Computed properties of Cs6Sn2Bi5Sb (P1)

This crystal was modelled from Cs3PbSb3 (Cm; itself a constructed crystal) by replacing Pb by Sn, then replacing 83.3% of the Sb by Bi in an ordered pattern.

r2SCAN: meta-GGA DFT (VASP), gave the structure
PBEsol: plane-wave DFT (VASP), relaxed for itself
PET-MAD-S 1.6: machine-learned potential, relaxed for itself

Computing times, on virtual CPUs of a shared Intel Xeon server
Method | k-points | One run
r2SCAN (VASP) | 5×5×4 | 8.8 min on 16 CPUs
PBEsol (VASP) | 5×5×4 | 3.8 min on 16 CPUs
PET-MAD-S 1.6 | n/a | under 1 s on 1 CPU
One run is the wall time to compute the 14-atom cell from scratch, at fixed geometry with those k-points, plus any analysis of its bands, orbitals and charges, which differs between methods.

The density of states is a broadened average over interpolated bands, and can be 20% or more from the value at the Fermi level itself.

The crystal is triclinic (P1). Its primitive cell in fractional coordinates:
a, b, c = 8.948, 8.948, 9.877 Å; α, β, γ = 90.61°, 103.1°, 118.43°
Sb 0.2346 0.983 0.435
Bi 0.7376 0.4823 0.4393
Bi 0.8454 0.8278 0.3277
Bi 0.3362 0.319 0.3289
Bi 0.2011 0.7078 0.8176
Bi 0.7008 0.2082 0.8186
Cs 0.9977 0.9981 0.9841
Cs 0.496 0.4941 0.9877
Cs 0.5231 0.7673 0.5797
Cs 0.0261 0.2647 0.5831
Cs 0.0389 0.5476 0.1651
Cs 0.5348 0.0434 0.1641
Sn 0.3095 0.0613 0.7417
Sn 0.8114 0.5642 0.7515

Formation energy (eV/atom): r2SCAN gives −0.454, PBEsol gives −0.351, PET-MAD-S 1.6 gives −0.478
Volume per atom (Å³): r2SCAN gives 47.92, PBEsol gives 45.77, PET-MAD-S 1.6 gives 48.00
Bulk modulus (GPa): PET-MAD-S 1.6 gives 14
Density of states within 0.4 eV of E_F (states/eV per atom): r2SCAN gives 0.14, PBEsol gives 0.17

It has no band gap in r2SCAN.

At 0 K, PET-MAD-S 1.6 finds no imaginary vibration in a supercell of 56 atoms. Its r2SCAN energy of mixing from Cs3SnSb3 and Cs3SnBi3 in the Cm structure is +4 meV/atom.